Relaxed point defects in AlInBr6 (R3)

Each is one defect in a periodic cell, named by the atoms that it adds and removes. Nearby atoms may have rearranged, and its site needn't be the most stable one. Unless it was free, the lattice is the bulk crystal's, which may come from another functional.

Al in place of one Br atom (Al7Br35In6, charge -5, atomic moments summing to 0.8 μB), loosely relaxed in r2SCAN+rVV10:
48
Lattice="-3.2732 -9.4489 6.2231 -9.8196 1.8898 6.2231 -9.8196 -1.8898 -6.2231" pbc="T T T"
Br -11.589 -5.924 -1.948
Br -5.375 -1.689 -1.455
Br -8.735 -3.551 -1.428
Br -15.583 -3.439 -1.44
Al -13.217 -7.315 -1.052
Br -11.715 -1.893 -1.095
Al -3.491 -1.787 0.051
Al -16.356 -1.701 0.061
In -13.131 -4.151 0.2
Al -9.644 -2.025 0.253
Al -13.282 -7.262 1.445
Br -7.608 -5.752 1.425
Br -4.38 -3.523 1.431
Br -17.545 -3.55 1.548
Br -1.331 -1.823 1.509
Br -17.512 -0.083 1.493
Br -14.48 -1.852 1.625
Br -7.703 -1.835 1.584
Br -4.286 0.001 1.562
Br -10.668 -3.562 1.804
Br -10.74 -0.012 1.811
Br -14.164 -9.376 2.139
Br -11.111 -7.24 2.251
Br -14.574 -5.724 2.64
Br -5.565 -5.104 4.331
Br -17.744 -5.412 4.593
Br -5.603 -9.644 4.775
Br -18.669 -9.499 4.782
Br -12.138 -1.747 4.789
Br -8.714 0.101 4.801
Br -8.844 -7.283 4.882
Br -8.894 -3.811 4.863
Br -12.023 -9.477 4.981
Br -11.963 -5.57 5.055
In -15.751 -2.681 5.108
Br -15.466 -7.748 5.249
In -20.066 -7.138 6.024
In -6.365 -7.409 6.26
In -9.899 -1.748 6.264
In -13.126 -7.606 6.438
Al -9.811 -5.607 6.367
Al -16.66 -5.877 6.629
Br -14.475 -5.487 7.58
Br -7.846 -5.582 7.842
Br -10.808 -3.832 7.781
Br -10.862 -7.331 7.875
Br -17.643 -7.416 8.027
Br -12.759 -5.668 10.491

In in place of one Br atom (Al6Br35In7, charge +2), relaxed in r2SCAN+rVV10:
48
Lattice="-3.2732 -9.4489 6.2231 -9.8196 1.8898 6.2231 -9.8196 -1.8898 -6.2231" pbc="T T T"
Br -11.746 -1.79 -1.635
Br -8.76 -3.597 -1.474
Br -5.297 -1.883 -1.473
Br -12.182 -5.8 -1.368
Br -15.34 -3.751 -1.347
Al -12.956 -7.872 -0.218
In -12.979 -3.514 -0.207
In -6.549 -3.706 0.032
Al -16.396 -1.893 0.049
Al -3.274 -1.89 0.004
Al -9.736 -1.82 -0.017
Br -11.113 -7.629 1.401
Br -10.925 -3.596 1.424
Br -10.802 -0.086 1.428
Br -14.127 -9.149 1.513
Br -7.507 -5.752 1.484
Br -4.318 -3.632 1.482
Br -14.339 -2.044 1.541
Br -7.811 -1.908 1.543
Br -1.251 -1.947 1.486
Br -17.313 -0.099 1.509
Br -4.243 -0.111 1.52
Br -17.517 -3.578 1.6
In -15.192 -5.631 2.046
Br -12.016 -9.521 4.737
Br -15.343 -7.412 4.73
Br -8.757 -7.359 4.742
Br -11.86 -5.678 4.671
Br -15.355 -3.902 4.747
Br -12.083 -1.71 4.679
Br -18.563 -9.674 4.781
Br -5.523 -9.547 4.77
Br -18.383 -5.7 4.757
Br -5.262 -5.667 4.82
Br -8.809 -3.889 4.765
Br -8.534 -0.06 4.76
In -19.532 -7.624 6.217
In -6.569 -7.603 6.226
In -13.034 -7.533 6.215
Al -9.861 -5.641 6.192
In -9.907 -1.89 6.164
Al -16.361 -5.644 6.273
Br -17.376 -7.398 7.738
Br -10.816 -7.393 7.695
Br -14.315 -5.708 7.697
Br -10.818 -3.888 7.682
Br -7.791 -5.727 7.779
Br -11.954 -5.689 10.827

In in place of one Br atom (Al6Br35In7, charge +4), relaxed in r2SCAN+rVV10:
48
Lattice="-3.2732 -9.4489 6.2231 -9.8196 1.8898 6.2231 -9.8196 -1.8898 -6.2231" pbc="T T T"
Br -5.303 -1.945 -1.613
Br -8.816 -3.396 -1.479
Br -11.854 -1.949 -1.38
Br -12.06 -5.909 -1.334
Al -16.311 -2.184 -0.141
Al -13.335 -7.564 -0.043
In -13.146 -3.871 0.022
In -6.662 -3.785 0.076
Al -3.107 -1.867 0.157
Al -10.008 -2.151 0.252
Br -7.712 -5.81 1.422
Br -4.405 -3.589 1.445
Br -14.434 -1.987 1.436
Br -7.864 -1.852 1.446
Br -10.768 -0.076 1.379
Br -17.425 -3.636 1.516
Br -4.309 -0.143 1.475
Br -14.094 -9.26 1.592
Br -10.811 -7.67 1.578
Br -14.085 -5.847 1.551
Br -17.436 0.141 1.645
Br -10.987 -3.723 1.696
Br -1.23 -1.954 1.675
In -9.472 -9.457 3.094
Br -8.73 -7.474 4.601
Br -18.414 -5.719 4.641
Br -5.492 -1.937 4.645
Br -18.694 -9.712 4.677
Br -15.445 -3.775 4.691
Br -5.528 -9.573 4.831
Br -15.33 -7.331 4.782
Br -11.893 -5.776 4.754
Br -5.471 -5.697 4.761
Br -8.942 -3.949 4.81
Br -12.059 -1.684 4.807
Br -8.589 0.01 4.871
In -19.738 -7.633 5.861
Al -16.402 -5.499 6.106
In -9.85 -1.89 6.312
In -6.488 -7.609 6.353
In -13.256 -7.269 6.439
Al -10.005 -5.522 6.375
Br -17.363 -7.65 7.556
Br -10.923 -7.47 7.629
Br -7.91 -5.791 7.687
Br -14.542 -5.533 7.818
Br -10.946 -3.858 7.825
Br -12.24 -5.554 10.955

In in place of one Br atom (Al6Br35In7, charge -2), relaxed in r2SCAN+rVV10:
48
Lattice="-3.2732 -9.4489 6.2231 -9.8196 1.8898 6.2231 -9.8196 -1.8898 -6.2231" pbc="T T T"
Br -11.967 -6.067 -1.677
Br -8.529 -3.893 -1.631
Br -5.223 -1.937 -1.456
Br -10.722 -1.393 -1.501
In -13.056 -3.471 -0.687
Al -13.095 -7.444 -0.095
In -6.52 -3.945 -0.119
Al -16.428 -1.991 0.007
Al -3.283 -1.855 0.114
Al -10.131 -1.89 0.714
Br -7.825 -1.64 1.187
Br -14.032 -5.728 1.265
Br -17.497 -0.109 1.447
Br -14.124 -9.255 1.481
Br -11.057 -7.612 1.469
Br -7.461 -5.844 1.5
Br -17.532 -3.664 1.539
Br -14.577 -1.983 1.521
Br -4.293 -0.054 1.543
Br -10.765 -3.888 1.573
Br -4.477 -3.562 1.566
Br -1.331 -1.94 1.614
Br -11.16 -0.18 1.868
In -11.211 -9.535 4.18
Br -5.304 -5.763 4.646
Br -5.991 -1.786 4.614
Br -18.683 -9.648 4.75
Br -15.57 -7.491 4.658
Br -8.75 -7.373 4.737
Br -11.766 -5.523 4.719
Br -15.231 -4.052 4.741
Br -5.563 -9.562 4.842
Br -21.939 -7.559 4.774
Br -18.456 -5.67 4.806
Br -8.792 -3.876 4.789
Br -8.809 0.076 4.837
Br -12.144 -1.785 4.908
In -13.017 -7.837 5.982
In -19.674 -7.612 6.159
Al -16.308 -5.808 6.208
In -6.542 -7.485 6.269
Al -9.906 -5.604 6.27
In -9.852 -1.904 6.254
Br -17.509 -7.458 7.739
Br -14.344 -5.912 7.653
Br -7.728 -5.602 7.682
Br -10.703 -7.292 7.783
Br -10.827 -3.862 7.79

In in place of one Br atom (Al6Br35In7, charge +3, atomic moments summing to 0.7 μB), loosely relaxed in r2SCAN+rVV10:
48
Lattice="-3.2732 -9.4489 6.2231 -9.8196 1.8898 6.2231 -9.8196 -1.8898 -6.2231" pbc="T T T"
Br -5.219 -2.033 -1.577
Br -8.773 -3.384 -1.501
Br -12.118 -5.818 -1.429
Br -11.815 -1.933 -1.389
Al -16.372 -2.03 -0.07
Al -13.201 -7.55 0.001
In -13.186 -3.837 0.001
In -6.594 -3.791 0.066
Al -3.154 -1.897 0.11
Al -9.977 -2.162 0.242
Br -10.966 -7.593 1.388
Br -7.712 -5.775 1.436
Br -14.406 -1.946 1.445
Br -10.733 -0.095 1.394
Br -17.451 -0.038 1.394
Br -14.1 -5.819 1.538
Br -17.427 -3.63 1.519
Br -4.375 -3.613 1.498
Br -7.838 -1.877 1.45
Br -4.3 -0.146 1.469
Br -14.063 -9.281 1.595
Br -1.239 -1.968 1.622
Br -10.986 -3.733 1.661
In -9.957 -9.468 3.368
Br -18.402 -5.69 4.644
Br -18.663 -9.68 4.654
Br -8.673 -7.339 4.666
Br -11.881 -5.82 4.733
Br -5.542 -1.843 4.696
Br -5.535 -9.578 4.819
Br -5.392 -5.685 4.813
Br -15.426 -3.859 4.761
Br -8.886 -3.919 4.781
Br -12.043 -1.729 4.798
Br -8.603 -0.044 4.779
Br -15.355 -7.385 4.859
In -19.708 -7.62 5.866
Al -16.457 -5.57 6.194
Al -9.874 -5.612 6.28
In -9.833 -1.903 6.291
In -6.451 -7.597 6.359
In -13.236 -7.262 6.463
Br -10.887 -7.493 7.617
Br -17.586 -7.521 7.698
Br -7.848 -5.774 7.722
Br -10.881 -3.927 7.745
Br -14.564 -5.587 7.885
Br -12.196 -5.521 10.899

In in place of one Br atom (Al6Br35In7, charge +1, atomic moments summing to 0.7 μB), relaxed in r2SCAN+rVV10:
48
Lattice="-3.2732 -9.4489 6.2231 -9.8196 1.8898 6.2231 -9.8196 -1.8898 -6.2231" pbc="T T T"
Br -12.069 -5.933 -1.576
Br -8.76 -3.62 -1.46
Br -5.288 -1.834 -1.466
Br -15.407 -3.694 -1.365
Br -11.859 -2.023 -1.385
Al -12.898 -7.835 -0.351
In -6.555 -3.679 0.016
Al -16.337 -1.893 0.04
Al -9.822 -1.892 0.046
Al -3.277 -1.857 0.015
In -13.033 -3.906 0.163
Br -11.092 -7.595 1.342
Br -14.107 -9.056 1.45
Br -7.479 -5.749 1.468
Br -4.331 -3.595 1.479
Br -1.26 -1.934 1.498
Br -7.76 -1.842 1.503
Br -17.359 -0.067 1.478
Br -10.808 -0.08 1.49
Br -4.201 -0.06 1.527
Br -17.548 -3.556 1.621
Br -10.722 -3.612 1.594
Br -14.415 -1.901 1.592
In -15.173 -5.473 1.941
Br -12.142 -9.58 4.713
Br -15.334 -7.41 4.727
Br -8.749 -7.362 4.719
Br -18.369 -5.706 4.732
Br -11.857 -5.716 4.668
Br -15.344 -3.878 4.744
Br -12.092 -1.693 4.7
Br -18.566 -9.637 4.755
Br -5.512 -9.523 4.773
Br -5.259 -5.631 4.761
Br -8.805 -3.88 4.775
Br -8.558 -0.039 4.781
In -19.533 -7.624 6.202
In -13.061 -7.584 6.207
In -6.548 -7.55 6.211
Al -16.349 -5.643 6.24
Al -9.856 -5.646 6.178
In -9.898 -1.876 6.171
Br -17.373 -7.382 7.726
Br -10.821 -7.408 7.658
Br -14.301 -5.701 7.67
Br -10.838 -3.898 7.661
Br -7.806 -5.712 7.754
Br -11.963 -5.768 10.795

In in place of one Br atom (Al6Br35In7, charge -1, atomic moments summing to 0.8 μB), loosely relaxed in r2SCAN+rVV10:
48
Lattice="-3.2732 -9.4489 6.2231 -9.8196 1.8898 6.2231 -9.8196 -1.8898 -6.2231" pbc="T T T"
Br -8.556 -3.783 -1.735
Br -12.06 -5.965 -1.604
Br -5.211 -1.913 -1.493
Br -11.124 -1.541 -1.318
In -6.563 -3.905 -0.205
In -13.126 -3.795 -0.221
Al -13.097 -7.572 -0.063
Al -16.377 -1.94 -0.06
Al -3.269 -1.887 0.11
Al -10.266 -1.766 0.85
Br -7.92 -1.62 1.128
Br -11.064 -7.628 1.449
Br -14.074 -5.828 1.387
Br -7.494 -5.771 1.442
Br -14.422 -1.923 1.434
Br -17.39 -0.108 1.372
Br -14.114 -9.319 1.495
Br -17.404 -3.641 1.476
Br -4.516 -3.563 1.515
Br -4.279 -0.091 1.546
Br -1.293 -1.948 1.606
Br -10.83 -3.83 1.68
Br -11.134 -0.018 2.018
In -11.332 -9.707 4.148
Br -15.598 -7.447 4.614
Br -5.701 -1.757 4.604
Br -18.64 -9.623 4.681
Br -21.901 -7.509 4.726
Br -8.781 -7.421 4.724
Br -5.302 -5.783 4.686
Br -11.755 -5.52 4.737
Br -15.24 -4.006 4.682
Br -18.468 -5.593 4.752
Br -8.749 -3.874 4.806
Br -8.67 0.001 4.758
Br -5.54 -9.572 4.857
Br -12.107 -1.801 4.919
In -13.052 -7.824 5.92
In -19.605 -7.57 6.088
Al -16.31 -5.743 6.166
In -6.573 -7.538 6.262
Al -9.89 -5.649 6.276
In -9.802 -1.901 6.267
Br -14.35 -5.861 7.6
Br -17.501 -7.397 7.711
Br -7.73 -5.65 7.684
Br -10.764 -7.316 7.77
Br -10.765 -3.853 7.786

In in place of one Al atom (Al5Br36In7, charge -2), loosely relaxed in r2SCAN+rVV10:
48
Lattice="-3.2732 -9.4489 6.2231 -9.8196 1.8898 6.2231 -9.8196 -1.8898 -6.2231" pbc="T T T"
Br -8.458 -3.918 -1.779
Br -12.236 -2.007 -1.748
Br -12.125 -5.803 -1.508
Br -5.247 -1.898 -1.517
Br -15.375 -3.684 -1.409
Al -13.135 -7.526 -0.026
In -6.564 -3.757 -0.026
In -13.04 -3.733 0.007
Al -16.356 -1.912 0.008
In -9.796 -1.919 0.034
Al -3.269 -1.87 -0.014
Br -11.078 -7.565 1.413
Br -14.207 -5.834 1.41
Br -4.19 -3.686 1.39
Br -4.283 -0.117 1.436
Br -14.144 -9.291 1.456
Br -7.532 -5.809 1.46
Br -17.427 -3.658 1.452
Br -14.4 -1.911 1.516
Br -1.208 -1.899 1.461
Br -17.374 -0.093 1.467
Br -11.218 -3.922 1.82
Br -7.347 -2.079 1.786
Br -10.885 0.258 1.806
Br -11.974 -9.179 4.487
Br -18.66 -9.57 4.745
Br -5.534 -9.539 4.736
Br -21.893 -7.416 4.715
Br -8.807 -7.364 4.725
Br -18.37 -5.721 4.726
Br -5.308 -5.699 4.675
Br -12.012 -1.692 4.691
Br -8.555 -0.015 4.736
Br -15.358 -7.441 4.778
Br -15.266 -3.953 4.766
Br -8.837 -3.908 4.753
Br -11.892 -5.599 4.882
In -6.559 -7.551 6.19
In -19.653 -7.549 6.202
Al -16.319 -5.66 6.233
In -9.825 -1.881 6.197
In -13.091 -7.646 6.25
Al -9.847 -5.668 6.255
Br -17.456 -7.391 7.725
Br -10.823 -7.387 7.75
Br -7.791 -5.698 7.708
Br -14.333 -5.649 7.713
Br -10.765 -3.848 7.766

In in place of one Al atom (Al5Br36In7, charge -1, atomic moments summing to 0.8 μB), relaxed in r2SCAN+rVV10:
48
Lattice="-3.2732 -9.4489 6.2231 -9.8196 1.8898 6.2231 -9.8196 -1.8898 -6.2231" pbc="T T T"
Br -8.586 -3.82 -1.658
Br -12.1 -1.986 -1.648
Br -12.124 -5.815 -1.5
Br -5.26 -1.903 -1.5
Br -15.369 -3.666 -1.447
Al -13.116 -7.554 -0.012
In -13.09 -3.779 -0.001
In -6.532 -3.774 -0.017
Al -16.362 -1.898 0.005
In -9.812 -1.895 0.025
Al -3.264 -1.883 -0.005
Br -11.077 -7.593 1.448
Br -14.156 -5.822 1.446
Br -4.243 -3.662 1.44
Br -14.151 -9.3 1.475
Br -7.526 -5.795 1.47
Br -17.425 -3.635 1.473
Br -14.374 -1.929 1.5
Br -1.225 -1.914 1.476
Br -17.354 -0.098 1.475
Br -4.268 -0.114 1.457
Br -11.082 -3.83 1.684
Br -7.509 -2.018 1.677
Br -10.862 0.154 1.691
Br -12.017 -9.31 4.582
Br -18.656 -9.572 4.739
Br -5.541 -9.551 4.743
Br -21.888 -7.425 4.728
Br -8.79 -7.386 4.728
Br -18.382 -5.71 4.726
Br -5.307 -5.708 4.703
Br -15.312 -3.927 4.749
Br -12.027 -1.716 4.712
Br -8.563 -0.011 4.737
Br -15.345 -7.414 4.757
Br -11.857 -5.628 4.801
Br -8.822 -3.898 4.752
In -19.645 -7.554 6.201
In -13.09 -7.567 6.232
In -6.556 -7.554 6.204
Al -16.346 -5.661 6.227
Al -9.826 -5.662 6.238
In -9.817 -1.876 6.202
Br -17.439 -7.393 7.712
Br -10.842 -7.381 7.726
Br -14.332 -5.657 7.704
Br -7.785 -5.705 7.714
Br -10.771 -3.862 7.731

One Br vacancy (Al13Br77In13, charge +1), relaxed in r2SCAN+rVV10:
103
Lattice="-3.2732 13.2285 6.2231 13.0928 -3.7796 6.2231 9.8196 9.4489 -6.2231" pbc="T T T"
Br 12.12 9.349 -4.765
Br 8.568 7.521 -4.73
Br 4.513 3.736 -1.465
Br 7.531 5.54 -1.496
Br 14.08 5.541 -1.477
Br 4.328 7.737 -1.483
Br 10.85 7.708 -1.482
Br 17.378 7.724 -1.51
Br 7.796 9.426 -1.473
Br 14.321 9.425 -1.491
Br 10.808 11.218 -1.481
Br 7.589 13.405 -1.498
Br 11.048 15.094 -1.503
Br 7.537 16.896 -1.474
In 3.376 1.831 -0.009
Al 6.579 3.786 0.015
Al 13.092 3.773 0.006
In 19.556 7.541 -0.002
In 6.579 7.553 -0.005
In 13.084 7.552 -0.012
Al 3.371 9.508 -0.016
Al 9.832 9.456 0.01
Al 16.333 9.464 -0.009
In 9.814 13.231 -0.009
Al 6.552 15.129 0.01
Al 13.076 15.127 -0.009
In 6.537 18.898 0
Br 1.939 3.7 1.401
Br 2.147 7.739 1.42
Br 2.323 11.227 1.448
Br 12.044 2.035 1.49
Br 5.515 2.058 1.528
Br 8.596 3.737 1.487
Br 15.118 3.719 1.493
Br 12.116 5.55 1.492
Br 5.587 5.56 1.488
Br 18.656 5.558 1.522
Br 8.781 7.715 1.497
Br 15.315 7.721 1.473
Br 21.822 7.86 1.498
Br 5.31 9.381 1.515
Br 11.854 9.399 1.493
Br 18.374 9.419 1.477
Br 8.845 11.229 1.488
Br 15.366 11.231 1.483
Br 5.497 13.39 1.483
Br 12.038 13.392 1.475
Br 8.573 15.072 1.493
Br 15.11 15.085 1.471
Br 5.571 16.901 1.497
Br 12.109 16.898 1.478
Br 8.759 19.058 1.498
Br 14.439 5.777 4.583
Br 7.521 1.778 4.735
Br 4.288 3.935 4.721
Br 7.788 5.628 4.737
Br 4.252 7.435 4.722
Br 17.439 7.478 4.738
Br 1.04 9.575 4.739
Br 7.583 9.576 4.749
Br 14.149 9.609 4.724
Br -2.015 11.293 4.729
Br 4.526 11.306 4.741
Br 11.07 11.29 4.727
Br 17.622 11.342 4.735
Br 1.035 13.059 4.728
Br 7.536 13.087 4.739
Br 14.079 13.109 4.734
Br 10.853 15.267 4.735
Br 17.399 15.285 4.744
Br 7.794 16.971 4.743
Br 11.073 -0.009 4.794
Br 10.842 3.856 4.812
Br 10.807 7.379 4.78
Br 4.303 15.262 4.756
Br 14.343 16.998 4.753
Br 17.355 18.805 4.773
Br 13.947 1.778 4.905
Al 13.177 -0.338 6.009
In 13.159 4.083 6.024
In 6.503 3.778 6.209
In 3.28 9.443 6.212
In 9.818 9.445 6.212
In 16.383 9.486 6.2
Al 0.003 11.299 6.222
Al 6.543 11.33 6.232
Al 13.094 11.338 6.216
In 6.556 15.104 6.212
In 13.088 15.117 6.203
Al 16.358 16.999 6.244
Al 9.747 5.667 6.263
Br 8.722 3.934 7.729
Br 8.852 7.446 7.743
Br 5.496 9.598 7.713
Br 12.049 9.58 7.687
Br 2.022 11.288 7.702
Br 8.577 11.285 7.712
Br 15.113 11.292 7.711
Br 5.575 13.114 7.716
Br 12.108 13.109 7.695
Br 15.302 15.271 7.716
Br 11.826 5.514 7.765
Br 10.941 11.339 10.803
